Relaxed structures from a DFT study of Mn substituting for Ru at the metastable form of the coincidence interface of RuAl(110) with O-terminated α-quartz SiO2(0001)

They can include metastable forms and reference structures, such as a clean host or a free molecule. Learned potentials proposed many of the starting structures, and made any amorphous part.

A periodic cell (Al66MnO72Ru65Si30, net moment 4 μB), relaxed in r2SCAN with the first 38 atoms held:
234
Lattice="0 8.4365 0 -14.9137 0 0 -0.3775 -0.368 24.6038" pbc="T T T"
Si -12.149 1.539 21.187
Si -7.109 1.477 21.15
Si -4.589 5.694 21.161
Si -9.642 5.775 21.164
Si -2.191 1.655 21.312
Si -14.53 5.957 21.252
O -5.841 2.028 22.003
O -3.254 6.054 22.018
O -13.243 0.809 22.143
O -10.845 1.827 22.109
O -10.687 4.999 22.146
O -5.65 5.104 22.238
O -13.221 6.101 22.187
O -8.434 6.204 22.179
O -8.008 0.705 22.294
O -0.905 1.721 22.322
O -3.345 1.263 22.426
O -0.666 5.483 22.448
Al -5.066 1.272 23.49
Al -14.29 1.354 23.508
Al -2.251 5.518 23.451
Ru -9.938 3.483 23.61
Ru -6.444 3.463 23.625
Al -11.145 5.762 23.739
Ru -9.379 7.643 23.668
Ru -12.75 7.711 23.694
Ru -3.587 7.673 23.72
Al -10.987 1.09 23.755
Al -8.199 1.656 23.828
Ru -0.695 3.489 23.822
Al -8.128 5.328 23.751
Al -14.022 5.457 23.793
Ru -6.732 7.784 23.785
Al -2.129 1.328 23.922
Ru -3.637 3.45 23.909
Al -5.231 5.747 23.873
Ru -0.716 7.587 23.914
Ru -12.616 3.34 23.998
Ru -6.239 1.716 1.112
Ru -12.248 1.821 1.059
Ru -3.24 5.907 1.115
Ru -9.244 5.958 1.142
Ru -9.258 1.727 1.19
Ru -0.247 1.702 1.21
Ru -3.337 1.761 1.191
Al -7.761 3.844 1.172
Ru -12.217 5.907 1.17
Ru -6.298 5.967 1.185
Ru -0.342 6.008 1.151
Al -10.741 8.051 1.158
Al -4.753 8.054 1.205
Al -1.738 3.818 1.306
Al -13.835 3.888 1.343
Al -10.621 3.867 1.323
Al -4.848 3.867 1.26
Al -13.654 8.061 1.263
Al -7.78 8.067 1.263
Al -1.855 8.105 1.284
Al -13.687 1.732 3.337
Al -10.767 1.744 3.315
Al -7.734 1.714 3.302
Al -4.81 1.744 3.319
Al -1.793 1.726 3.314
Ru -12.23 3.849 3.339
Ru -3.287 3.834 3.325
Ru -6.297 3.854 3.315
Al -10.719 5.943 3.3
Al -4.745 5.945 3.268
Al -13.735 5.957 3.31
Al -7.796 5.973 3.298
Al -1.8 5.958 3.307
Ru -12.214 8.055 3.305
Ru -9.275 8.075 3.309
Ru -6.254 8.054 3.316
Ru -3.297 8.067 3.318
Ru -0.29 8.064 3.331
Ru -9.216 3.825 3.354
Ru -0.311 3.836 3.39
Ru -9.26 1.743 5.447
Ru -3.296 1.733 5.424
Ru -0.287 1.732 5.437
Al -10.772 3.832 5.449
Al -4.766 3.844 5.404
Ru -12.227 5.948 5.417
Ru -9.259 5.928 5.436
Ru -6.262 5.947 5.372
Ru -0.321 5.945 5.422
Ru -3.269 5.955 5.412
Al -13.719 8.052 5.443
Al -10.757 8.058 5.421
Al -7.774 8.063 5.4
Al -4.75 8.063 5.411
Al -1.793 8.068 5.429
Ru -12.237 1.723 5.473
Ru -6.262 1.744 5.453
Al -13.692 3.84 5.471
Al -7.746 3.837 5.462
Al -1.818 3.834 5.465
Al -4.762 5.962 7.426
Al -7.75 1.717 7.536
Al -1.809 1.743 7.48
Ru -0.297 3.832 7.538
Al -10.755 5.934 7.533
Al -13.761 5.951 7.462
Al -7.701 5.965 7.461
Ru -9.295 8.032 7.509
Ru -6.212 8.077 7.471
Ru -3.258 8.063 7.547
Al -13.723 1.726 7.61
Al -10.776 1.73 7.585
Al -4.743 1.735 7.602
Ru -9.224 3.836 7.594
Ru -6.246 3.831 7.579
Ru -3.326 3.845 7.551
Ru -12.224 3.855 7.631
Al -1.798 5.95 7.59
Ru -12.242 8.036 7.573
Ru -0.328 8.056 7.555
Al -7.733 8.049 9.341
Al -1.806 3.976 9.492
Al -13.843 3.744 9.648
Ru -7.737 3.94 9.631
Ru -6.115 5.993 9.648
Al -13.756 8.107 9.561
Al -4.708 8.157 9.602
Ru -9.245 1.67 9.666
Al -10.594 3.788 9.713
Al -4.802 3.769 9.71
Ru -12.373 5.898 9.704
Ru -3.434 5.949 9.699
Ru -9.186 5.97 9.686
Al -1.808 7.941 9.669
Al -10.87 8.059 9.661
Ru -6.277 1.709 9.787
Ru -0.473 1.717 9.777
Ru -3.135 1.767 9.805
Ru -0.193 5.945 9.821
Ru -12.27 1.748 9.904
Ru -10.765 5.843 11.505
Ru -9.109 7.97 11.55
Ru -6.803 8.199 11.528
Ru -12.246 3.731 11.614
Al -7.808 2.397 11.665
Al -1.886 5.737 11.696
Al -13.96 1.268 11.848
Al -4.646 1.632 11.804
Al -1.355 2.7 11.841
Mn -10.624 1.819 11.937
Al -6.775 5.58 11.945
Al -13.522 6.4 12.111
O -2.187 4.106 12.693
O -4.932 0.165 12.795
O -7.286 4.108 12.768
O -14.406 8.111 12.794
O -13.569 4.757 12.954
O -10.264 0.219 13.063
O -14.845 2.465 13.092
O -8.988 2.459 13.076
O -4.47 2.833 13.052
O -12.019 6.736 13.103
O -1.755 6.759 13.088
O -6.594 6.692 13.319
Si -3.395 3.72 13.798
Si -0.766 7.753 13.828
Si -14.006 3.589 13.991
Si -8.313 3.63 13.957
Si -11.195 7.765 14.03
Si -5.777 7.923 14
O -1.616 0.585 14.39
O -4.102 5.016 14.434
O -9.378 4.714 14.486
O -6.817 0.552 14.645
O -12.236 0.306 14.787
O -12.808 2.851 14.824
O -2.635 2.922 14.98
O -14.921 4.379 15.061
O -14.966 7.052 15.103
O -10.236 7.07 15.138
O -7.452 3.076 15.201
O -4.843 7.385 15.201
Si -2.035 1.573 15.609
Si -12.231 1.614 15.725
Si -9.567 5.739 15.74
Si -4.399 5.931 15.733
Si -7.018 1.642 15.814
Si -14.582 5.72 15.909
O -10.728 1.881 16.274
O -13.015 5.801 16.287
O -0.711 1.937 16.449
O -8.115 5.985 16.395
O -3.121 0.959 16.638
O -5.63 1.846 16.602
O -3.026 6.107 16.555
O -5.565 5.303 16.676
O -8.205 1.146 16.782
O -10.558 5.148 16.88
O -13.17 1.306 17.002
O -0.515 5.61 17.267
Si -9.658 1.429 17.421
Si -6.981 5.498 17.45
Si -4.449 1.242 17.515
Si -12.01 5.478 17.515
Si -14.641 1.476 17.633
Si -2.047 5.654 17.744
O -10.079 0.047 18.145
O -4.895 -0.153 18.181
O -7.41 4.113 18.178
O -15.178 0.091 18.267
O -12.545 4.185 18.32
O -2.459 4.187 18.25
O -9.56 2.623 18.504
O -11.968 6.732 18.535
O -6.869 6.638 18.588
O -4.18 2.295 18.715
O -14.593 2.592 18.8
O -2.107 6.723 18.953
Si -8.494 3.57 19.266
Si -5.918 7.723 19.3
Si -11.032 7.828 19.274
Si -3.412 3.54 19.37
Si -13.556 3.644 19.458
Si -1.122 7.886 19.473
O -6.79 0.486 19.919
O -11.914 0.58 19.909
O -4.425 4.651 19.934
O -9.244 4.83 19.921
O -14.418 4.847 20.1
O -2.063 0.557 20.162
O -7.819 2.752 20.471
O -10.218 7.125 20.474
O -5.1 7.076 20.515
O -12.728 2.946 20.643
O -2.504 3.068 20.629
O -15.021 7.333 20.595

A periodic cell (Al66MnO72Ru65Si30), relaxed in r2SCAN with the first 38 atoms held:
234
Lattice="0 8.4365 0 -14.9137 0 0 -0.3775 -0.368 24.6038" pbc="T T T"
Si -12.149 1.539 21.187
Si -7.109 1.477 21.15
Si -4.589 5.694 21.161
Si -9.642 5.775 21.164
Si -2.191 1.655 21.312
Si -14.53 5.957 21.252
O -5.841 2.028 22.003
O -3.254 6.054 22.018
O -13.243 0.809 22.143
O -10.845 1.827 22.109
O -10.687 4.999 22.146
O -5.65 5.104 22.238
O -13.221 6.101 22.187
O -8.434 6.204 22.179
O -8.008 0.705 22.294
O -0.905 1.721 22.322
O -3.345 1.263 22.426
O -0.666 5.483 22.448
Al -5.066 1.272 23.49
Al -14.29 1.354 23.508
Al -2.251 5.518 23.451
Ru -9.938 3.483 23.61
Ru -6.444 3.463 23.625
Al -11.145 5.762 23.739
Ru -9.379 7.643 23.668
Ru -12.75 7.711 23.694
Ru -3.587 7.673 23.72
Al -10.987 1.09 23.755
Al -8.199 1.656 23.828
Ru -0.695 3.489 23.822
Al -8.128 5.328 23.751
Al -14.022 5.457 23.793
Ru -6.732 7.784 23.785
Al -2.129 1.328 23.922
Ru -3.637 3.45 23.909
Al -5.231 5.747 23.873
Ru -0.716 7.587 23.914
Ru -12.616 3.34 23.998
Ru -6.238 1.716 1.113
Ru -12.247 1.821 1.058
Ru -3.239 5.906 1.118
Ru -9.243 5.958 1.144
Ru -9.257 1.727 1.189
Ru -0.248 1.702 1.209
Ru -3.338 1.762 1.191
Al -7.759 3.844 1.171
Ru -12.216 5.906 1.173
Ru -6.298 5.966 1.188
Ru -0.342 6.007 1.154
Al -10.74 8.05 1.158
Al -4.752 8.053 1.206
Al -1.738 3.818 1.307
Al -13.834 3.888 1.343
Al -10.62 3.868 1.322
Al -4.848 3.868 1.264
Al -13.655 8.06 1.262
Al -7.778 8.066 1.263
Al -1.856 8.104 1.285
Al -13.689 1.73 3.328
Al -10.763 1.745 3.303
Al -7.729 1.715 3.296
Al -4.807 1.745 3.319
Al -1.796 1.726 3.308
Ru -12.228 3.85 3.338
Ru -3.286 3.836 3.329
Ru -6.299 3.857 3.321
Al -10.716 5.943 3.307
Al -4.748 5.946 3.276
Al -13.732 5.956 3.317
Al -7.796 5.976 3.307
Al -1.795 5.957 3.317
Ru -12.213 8.053 3.302
Ru -9.272 8.075 3.307
Ru -6.252 8.055 3.317
Ru -3.296 8.065 3.321
Ru -0.291 8.061 3.33
Ru -9.211 3.829 3.353
Ru -0.309 3.837 3.392
Ru -12.231 1.719 5.443
Ru -9.254 1.747 5.43
Ru -3.291 1.734 5.427
Ru -0.295 1.73 5.426
Al -10.762 3.834 5.444
Al -4.766 3.846 5.406
Ru -12.222 5.942 5.432
Ru -6.269 5.949 5.39
Ru -0.306 5.942 5.439
Ru -3.27 5.954 5.415
Al -13.722 8.048 5.438
Al -10.753 8.056 5.414
Al -7.769 8.066 5.4
Al -4.753 8.065 5.414
Al -1.79 8.062 5.429
Ru -6.26 1.748 5.451
Al -13.691 3.836 5.471
Al -7.753 3.843 5.476
Al -1.811 3.838 5.472
Ru -9.259 5.937 5.456
Al -4.769 5.968 7.431
Al -13.745 1.712 7.547
Al -10.767 1.726 7.542
Al -7.744 1.733 7.522
Al -1.802 1.74 7.491
Ru -0.284 3.829 7.547
Al -13.72 5.934 7.515
Al -7.722 5.973 7.507
Ru -12.243 8.044 7.545
Ru -9.291 8.058 7.501
Ru -6.217 8.083 7.479
Ru -3.256 8.066 7.544
Al -4.742 1.739 7.599
Ru -12.211 3.817 7.612
Ru -9.236 3.84 7.611
Ru -6.245 3.844 7.586
Ru -3.326 3.843 7.551
Al -10.758 5.936 7.585
Al -1.797 5.942 7.587
Ru -0.329 8.039 7.554
Al -7.75 8.088 9.349
Al -1.803 3.954 9.492
Ru -7.717 3.952 9.639
Al -10.853 8.002 9.643
Al -13.749 8.064 9.555
Al -4.703 8.176 9.607
Ru -9.285 1.711 9.662
Al -13.773 3.741 9.669
Al -4.793 3.783 9.729
Al -10.644 3.858 9.741
Ru -9.182 5.991 9.733
Ru -6.111 6.026 9.664
Ru -3.438 5.955 9.674
Al -1.805 7.956 9.668
Ru -12.256 1.677 9.756
Ru -6.279 1.739 9.78
Ru -0.412 1.713 9.77
Ru -3.129 1.769 9.814
Ru -12.35 5.902 9.764
Ru -0.222 5.92 9.793
Ru -9.083 8.005 11.54
Ru -6.735 8.2 11.521
Al -7.861 2.399 11.673
Ru -12.168 3.608 11.676
Al -1.918 5.713 11.681
Al -4.636 1.629 11.81
Ru -10.764 1.727 11.762
Al -1.362 2.664 11.834
Mn -10.668 5.876 11.752
Al -13.871 1.313 11.854
Al -7.282 5.7 11.876
Al -13.443 6.365 12.093
O -7.405 4.148 12.738
O -2.196 4.088 12.677
O -4.958 0.161 12.803
O -14.343 8.114 12.766
O -13.544 4.732 12.945
O -1.691 6.751 13.045
O -10.3 0.227 13.051
O -8.96 2.363 13.122
O -14.858 2.453 13.091
O -4.485 2.819 13.064
O -11.956 6.686 13.136
O -6.674 6.711 13.264
Si -3.396 3.703 13.792
Si -0.711 7.751 13.791
Si -14.011 3.577 13.982
Si -8.345 3.594 13.963
Si -5.83 7.894 13.991
Si -11.189 7.766 14.06
O -1.586 0.562 14.369
O -4.079 5.001 14.443
O -9.429 4.667 14.504
O -6.838 0.55 14.641
O -12.237 0.278 14.828
O -12.822 2.831 14.826
O -2.62 2.894 14.957
O -14.92 4.375 15.052
O -14.923 7.047 15.072
O -10.183 7.078 15.128
O -7.433 3.09 15.195
O -4.901 7.344 15.186
Si -2.023 1.546 15.587
Si -12.233 1.611 15.734
Si -9.56 5.725 15.741
Si -4.404 5.912 15.732
Si -7.017 1.648 15.806
Si -14.573 5.716 15.893
O -10.729 1.884 16.275
O -13.008 5.787 16.286
O -0.709 1.918 16.442
O -8.095 5.949 16.373
O -3.12 0.934 16.609
O -5.624 1.838 16.59
O -3.035 6.129 16.554
O -5.549 5.271 16.692
O -8.203 1.163 16.782
O -10.551 5.172 16.898
O -13.164 1.312 17.019
O -0.519 5.63 17.245
Si -9.657 1.433 17.422
Si -6.971 5.482 17.448
Si -4.438 1.236 17.498
Si -12.011 5.483 17.523
Si -14.642 1.478 17.635
Si -2.048 5.668 17.732
O -10.077 0.048 18.143
O -4.889 -0.151 18.179
O -7.406 4.106 18.188
O -2.454 4.201 18.243
O -15.171 0.094 18.277
O -12.538 4.188 18.33
O -9.566 2.625 18.508
O -11.979 6.742 18.537
O -6.868 6.642 18.57
O -4.156 2.296 18.69
O -14.601 2.604 18.793
O -2.103 6.727 18.95
Si -8.497 3.568 19.27
Si -5.917 7.723 19.292
Si -11.032 7.831 19.272
Si -3.404 3.543 19.36
Si -13.558 3.645 19.458
Si -1.121 7.888 19.477
O -6.788 0.486 19.918
O -11.91 0.584 19.908
O -4.421 4.645 19.937
O -9.244 4.83 19.923
O -14.419 4.85 20.098
O -2.065 0.554 20.166
O -7.826 2.75 20.476
O -10.219 7.124 20.472
O -5.104 7.07 20.508
O -12.736 2.943 20.645
O -2.498 3.066 20.621
O -15.022 7.335 20.602

A periodic cell (Al66MnO72Ru65Si30, net moment 0.7 μB), relaxed in r2SCAN with the first 38 atoms held:
234
Lattice="0 8.4365 0 -14.9137 0 0 -0.3775 -0.368 24.6038" pbc="T T T"
Si -12.149 1.539 21.187
Si -7.109 1.477 21.15
Si -4.589 5.694 21.161
Si -9.642 5.775 21.164
Si -2.191 1.655 21.312
Si -14.53 5.957 21.252
O -5.841 2.028 22.003
O -3.254 6.054 22.018
O -13.243 0.809 22.143
O -10.845 1.827 22.109
O -10.687 4.999 22.146
O -5.65 5.104 22.238
O -13.221 6.101 22.187
O -8.434 6.204 22.179
O -8.008 0.705 22.294
O -0.905 1.721 22.322
O -3.345 1.263 22.426
O -0.666 5.483 22.448
Al -5.066 1.272 23.49
Al -14.29 1.354 23.508
Al -2.251 5.518 23.451
Ru -9.938 3.483 23.61
Ru -6.444 3.463 23.625
Al -11.145 5.762 23.739
Ru -9.379 7.643 23.668
Ru -12.75 7.711 23.694
Ru -3.587 7.673 23.72
Al -10.987 1.09 23.755
Al -8.199 1.656 23.828
Ru -0.695 3.489 23.822
Al -8.128 5.328 23.751
Al -14.022 5.457 23.793
Ru -6.732 7.784 23.785
Al -2.129 1.328 23.922
Ru -3.637 3.45 23.909
Al -5.231 5.747 23.873
Ru -0.716 7.587 23.914
Ru -12.616 3.34 23.998
Ru -6.236 1.716 1.111
Ru -12.246 1.821 1.058
Ru -3.236 5.909 1.118
Ru -9.241 5.958 1.143
Ru -9.256 1.727 1.189
Ru -0.245 1.703 1.208
Ru -3.334 1.761 1.192
Al -7.758 3.844 1.171
Ru -12.214 5.907 1.171
Ru -6.296 5.967 1.185
Ru -0.34 6.009 1.153
Al -10.737 8.051 1.159
Al -4.75 8.054 1.206
Al -1.736 3.819 1.304
Al -13.832 3.889 1.343
Al -10.62 3.869 1.321
Al -4.842 3.868 1.26
Al -13.651 8.061 1.261
Al -7.777 8.067 1.263
Al -1.853 8.105 1.287
Al -13.683 1.733 3.33
Al -10.762 1.745 3.307
Al -7.725 1.716 3.296
Al -4.803 1.746 3.317
Al -1.788 1.725 3.309
Ru -9.211 3.828 3.349
Ru -3.278 3.836 3.326
Ru -12.225 3.85 3.338
Ru -6.291 3.856 3.311
Al -10.715 5.945 3.305
Al -4.742 5.946 3.271
Al -13.728 5.957 3.313
Al -7.787 5.974 3.301
Al -1.79 5.96 3.315
Ru -12.209 8.056 3.303
Ru -9.267 8.076 3.311
Ru -6.248 8.055 3.318
Ru -3.295 8.067 3.323
Ru -0.282 8.063 3.329
Ru -0.306 3.838 3.392
Ru -9.248 1.747 5.431
Ru -6.252 1.748 5.446
Ru -3.283 1.732 5.423
Ru -0.283 1.735 5.428
Al -10.763 3.836 5.446
Al -4.754 3.844 5.397
Ru -12.223 5.948 5.427
Ru -9.248 5.937 5.437
Ru -6.253 5.946 5.382
Ru -0.302 5.943 5.434
Ru -3.263 5.958 5.415
Al -13.711 8.052 5.445
Al -10.751 8.058 5.417
Al -7.757 8.066 5.407
Al -4.756 8.068 5.424
Al -1.775 8.065 5.418
Ru -12.228 1.723 5.455
Al -13.685 3.84 5.474
Al -7.739 3.842 5.455
Al -1.805 3.839 5.475
Al -4.759 5.971 7.437
Al -7.737 1.724 7.525
Al -1.793 1.749 7.485
Al -13.732 5.945 7.506
Al -10.746 5.932 7.533
Al -7.697 5.967 7.472
Ru -9.289 8.048 7.504
Ru -6.217 8.083 7.502
Ru -3.233 8.064 7.528
Al -13.73 1.718 7.57
Al -10.758 1.733 7.551
Al -4.731 1.729 7.599
Ru -12.219 3.831 7.633
Ru -9.216 3.837 7.579
Ru -6.226 3.826 7.56
Ru -3.321 3.841 7.55
Ru -0.273 3.833 7.555
Al -1.787 5.941 7.59
Ru -12.227 8.042 7.571
Ru -0.319 8.048 7.55
Al -7.789 8.076 9.366
Al -1.795 3.969 9.491
Al -13.742 8.062 9.547
Ru -7.697 3.967 9.62
Al -4.644 8.173 9.563
Ru -9.263 1.698 9.671
Al -13.769 3.76 9.702
Al -10.591 3.805 9.696
Al -4.807 3.771 9.717
Ru -12.28 5.897 9.742
Ru -3.438 5.949 9.685
Ru -9.186 5.968 9.691
Ru -6.127 6.041 9.668
Al -10.825 8.039 9.677
Al -1.793 7.952 9.666
Ru -12.255 1.695 9.829
Ru -6.28 1.682 9.819
Ru -0.422 1.724 9.768
Ru -3.117 1.778 9.813
Ru -0.205 5.934 9.823
Mn -6.594 8.159 11.5
Ru -10.679 5.829 11.618
Ru -9.123 7.982 11.554
Al -7.809 2.532 11.652
Ru -12.024 3.726 11.711
Al -1.902 5.726 11.695
Al -13.933 1.247 11.83
Al -4.635 1.654 11.802
Ru -10.708 1.781 11.798
Al -1.339 2.693 11.828
Al -7.441 5.722 11.854
Al -13.514 6.361 12.069
O -2.175 4.091 12.698
O -5.06 0.192 12.788
O -7.404 4.211 12.793
O -14.407 8.114 12.77
O -13.517 4.728 12.942
O -10.278 0.25 13.076
O -8.903 2.369 13.096
O -14.801 2.456 13.065
O -4.454 2.802 13.086
O -12.038 6.758 13.088
O -1.765 6.769 13.073
O -6.788 6.837 13.163
Si -3.38 3.709 13.806
Si -0.763 7.759 13.803
Si -13.991 3.584 13.984
Si -8.352 3.6 13.984
Si -11.213 7.769 14.029
Si -5.893 7.914 13.995
O -1.608 0.593 14.375
O -4.091 5.001 14.438
O -9.47 4.622 14.538
O -6.883 0.563 14.665
O -12.245 0.291 14.817
O -12.806 2.843 14.83
O -2.617 2.927 14.998
O -14.919 4.379 15.036
O -10.237 7.044 15.101
O -14.963 7.052 15.075
O -7.445 3.097 15.218
O -4.96 7.32 15.156
Si -2.03 1.566 15.607
Si -12.232 1.611 15.736
Si -9.6 5.714 15.742
Si -4.438 5.904 15.725
Si -7.032 1.66 15.834
Si -14.597 5.722 15.889
O -10.727 1.88 16.279
O -13.037 5.803 16.297
O -8.13 5.959 16.366
O -0.71 1.923 16.455
O -3.127 0.939 16.62
O -5.625 1.842 16.593
O -3.082 6.145 16.563
O -5.587 5.263 16.676
O -8.204 1.174 16.825
O -10.579 5.177 16.915
O -13.165 1.315 17.02
O -0.557 5.617 17.229
Si -9.672 1.428 17.44
Si -7.005 5.481 17.438
Si -4.448 1.234 17.508
Si -12.041 5.486 17.532
Si -14.642 1.47 17.643
Si -2.082 5.669 17.727
O -10.096 0.033 18.137
O -4.909 -0.159 18.17
O -7.441 4.101 18.171
O -2.486 4.198 18.231
O -15.177 0.081 18.269
O -12.566 4.182 18.323
O -9.595 2.613 18.535
O -6.884 6.634 18.566
O -12.005 6.736 18.557
O -4.172 2.285 18.708
O -14.607 2.584 18.813
O -2.115 6.724 18.95
Si -8.512 3.562 19.272
Si -5.931 7.715 19.289
Si -11.045 7.824 19.277
Si -3.415 3.537 19.364
Si -13.569 3.638 19.465
Si -1.127 7.882 19.475
O -6.795 0.48 19.92
O -11.914 0.585 19.908
O -4.428 4.639 19.942
O -9.248 4.829 19.924
O -14.428 4.844 20.102
O -2.065 0.553 20.165
O -7.819 2.751 20.47
O -10.222 7.122 20.472
O -5.107 7.065 20.499
O -12.733 2.946 20.648
O -2.496 3.065 20.616
O -15.024 7.331 20.596

A periodic cell (Al66MnO72Ru65Si30, net moment 0.9 μB), relaxed in r2SCAN with the first 38 atoms held:
234
Lattice="0 8.4365 0 -14.9137 0 0 -0.3775 -0.368 24.6038" pbc="T T T"
Si -12.149 1.539 21.187
Si -7.109 1.477 21.15
Si -4.589 5.694 21.161
Si -9.642 5.775 21.164
Si -2.191 1.655 21.312
Si -14.53 5.957 21.252
O -5.841 2.028 22.003
O -3.254 6.054 22.018
O -13.243 0.809 22.143
O -10.845 1.827 22.109
O -10.687 4.999 22.146
O -5.65 5.104 22.238
O -13.221 6.101 22.187
O -8.434 6.204 22.179
O -8.008 0.705 22.294
O -0.905 1.721 22.322
O -3.345 1.263 22.426
O -0.666 5.483 22.448
Al -5.066 1.272 23.49
Al -14.29 1.354 23.508
Al -2.251 5.518 23.451
Ru -9.938 3.483 23.61
Ru -6.444 3.463 23.625
Al -11.145 5.762 23.739
Ru -9.379 7.643 23.668
Ru -12.75 7.711 23.694
Ru -3.587 7.673 23.72
Al -10.987 1.09 23.755
Al -8.199 1.656 23.828
Ru -0.695 3.489 23.822
Al -8.128 5.328 23.751
Al -14.022 5.457 23.793
Ru -6.732 7.784 23.785
Al -2.129 1.328 23.922
Ru -3.637 3.45 23.909
Al -5.231 5.747 23.873
Ru -0.716 7.587 23.914
Ru -12.616 3.34 23.998
Ru -6.236 1.718 1.111
Ru -12.246 1.822 1.059
Ru -3.236 5.909 1.115
Ru -9.242 5.96 1.143
Ru -9.257 1.728 1.189
Ru -0.245 1.704 1.209
Ru -3.335 1.764 1.191
Al -7.759 3.845 1.17
Ru -12.215 5.909 1.171
Ru -6.296 5.969 1.185
Ru -0.339 6.01 1.152
Al -10.739 8.052 1.159
Al -4.75 8.055 1.205
Al -1.734 3.82 1.306
Al -13.832 3.89 1.344
Al -10.62 3.87 1.322
Al -4.846 3.869 1.259
Al -13.652 8.063 1.263
Al -7.777 8.069 1.263
Al -1.853 8.107 1.285
Al -13.684 1.734 3.333
Al -10.765 1.748 3.309
Al -7.727 1.718 3.296
Al -4.805 1.748 3.317
Al -1.789 1.73 3.311
Ru -3.283 3.838 3.323
Ru -12.225 3.852 3.341
Ru -6.293 3.86 3.313
Al -10.718 5.947 3.305
Al -4.74 5.949 3.266
Al -13.728 5.961 3.314
Al -7.79 5.978 3.297
Al -1.793 5.961 3.31
Ru -12.209 8.058 3.304
Ru -9.27 8.078 3.308
Ru -6.249 8.058 3.315
Ru -3.293 8.071 3.32
Ru -0.287 8.066 3.33
Ru -9.212 3.83 3.352
Ru -0.305 3.84 3.392
Ru -3.289 1.738 5.423
Ru -0.286 1.738 5.432
Ru -9.252 1.755 5.433
Ru -6.255 1.752 5.448
Al -4.758 3.85 5.398
Ru -9.249 5.938 5.434
Ru -0.31 5.948 5.428
Ru -12.223 5.957 5.429
Ru -6.253 5.956 5.373
Ru -3.263 5.962 5.411
Al -13.717 8.056 5.444
Al -10.748 8.063 5.42
Al -7.767 8.072 5.399
Al -4.747 8.072 5.414
Al -1.785 8.071 5.428
Ru -12.23 1.725 5.461
Al -13.68 3.844 5.474
Al -10.766 3.842 5.451
Al -7.738 3.847 5.458
Al -1.815 3.841 5.462
Al -4.757 5.974 7.427
Al -7.741 1.73 7.522
Al -1.804 1.746 7.486
Ru -0.295 3.839 7.532
Ru -3.322 3.851 7.547
Al -13.746 5.947 7.491
Al -10.737 5.943 7.53
Al -7.694 5.976 7.46
Ru -9.284 8.058 7.51
Ru -6.21 8.088 7.477
Ru -3.251 8.071 7.545
Al -13.731 1.73 7.581
Al -10.763 1.739 7.56
Al -4.739 1.742 7.597
Ru -12.209 3.842 7.643
Ru -9.211 3.843 7.592
Ru -6.234 3.842 7.572
Al -1.792 5.955 7.591
Ru -12.236 8.05 7.573
Ru -0.324 8.053 7.553
Al -7.741 8.072 9.349
Al -1.803 3.972 9.49
Al -13.759 8.082 9.546
Al -13.815 3.757 9.618
Ru -7.689 3.953 9.635
Ru -6.111 6.015 9.643
Al -4.702 8.17 9.605
Ru -9.281 1.708 9.679
Al -10.574 3.833 9.712
Al -4.789 3.789 9.722
Ru -12.315 5.884 9.73
Ru -9.153 5.978 9.674
Ru -3.426 5.961 9.687
Al -1.798 7.957 9.669
Al -10.836 8.057 9.654
Ru -6.281 1.732 9.779
Ru -0.447 1.726 9.774
Ru -3.143 1.775 9.804
Ru -0.196 5.933 9.846
Ru -12.288 1.734 9.901
Ru -10.702 5.949 11.545
Ru -6.801 8.251 11.528
Ru -9.103 7.976 11.582
Al -7.837 2.426 11.685
Al -1.899 5.723 11.705
Al -13.984 1.214 11.837
Al -4.636 1.625 11.811
Ru -10.696 1.708 11.805
Al -1.37 2.682 11.827
Mn -12.068 3.754 11.808
Al -7.196 5.702 11.888
Al -13.529 6.328 12.072
O -2.192 4.083 12.696
O -7.412 4.16 12.745
O -4.943 0.15 12.783
O -14.425 8.097 12.788
O -13.447 4.639 12.948
O -10.285 0.215 13.111
O -14.829 2.44 13.077
O -8.934 2.351 13.137
O -4.476 2.809 13.072
O -12.059 6.737 13.099
O -1.767 6.739 13.103
O -6.665 6.723 13.277
Si -3.4 3.704 13.805
Si -0.777 7.743 13.826
Si -14.016 3.549 14.009
Si -8.341 3.593 13.976
Si -5.809 7.909 13.982
Si -11.232 7.739 14.052
O -1.625 0.576 14.388
O -4.099 4.998 14.444
O -9.445 4.626 14.535
O -6.811 0.561 14.646
O -12.265 0.26 14.839
O -12.829 2.803 14.841
O -2.631 2.913 14.988
O -14.929 4.394 15.025
O -10.257 7.02 15.125
O -14.967 7.055 15.105
O -7.411 3.097 15.198
O -4.874 7.36 15.177
Si -2.034 1.563 15.613
Si -4.412 5.92 15.729
Si -12.238 1.582 15.754
Si -7.005 1.653 15.81
Si -9.591 5.698 15.752
Si -14.591 5.719 15.904
O -10.732 1.864 16.279
O -13.025 5.786 16.291
O -0.696 1.926 16.437
O -8.129 5.958 16.382
O -5.619 1.846 16.605
O -3.044 6.12 16.559
O -3.11 0.951 16.652
O -5.572 5.296 16.68
O -8.2 1.164 16.777
O -10.571 5.145 16.918
O -13.165 1.3 17.044
O -0.532 5.593 17.253
Si -9.653 1.423 17.423
Si -6.992 5.49 17.444
Si -4.446 1.235 17.521
Si -12.029 5.477 17.532
Si -14.65 1.469 17.644
Si -2.064 5.65 17.738
O -10.074 0.037 18.142
O -4.9 -0.162 18.177
O -7.416 4.108 18.181
O -2.477 4.181 18.238
O -0.282 0.083 18.265
O -12.567 4.182 18.329
O -9.565 2.615 18.51
O -11.987 6.739 18.541
O -6.885 6.641 18.576
O -4.181 2.282 18.728
O -14.615 2.586 18.811
O -2.11 6.709 18.958
Si -8.499 3.566 19.268
Si -5.928 7.718 19.294
Si -11.034 7.827 19.272
Si -3.416 3.535 19.371
Si -13.574 3.636 19.465
Si -1.132 7.878 19.477
O -6.792 0.485 19.918
O -11.908 0.585 19.907
O -4.425 4.645 19.938
O -9.247 4.827 19.923
O -14.432 4.843 20.104
O -2.07 0.549 20.168
O -7.822 2.752 20.474
O -10.222 7.122 20.472
O -5.109 7.068 20.508
O -12.739 2.943 20.647
O -2.496 3.067 20.624
O -15.02 7.332 20.594
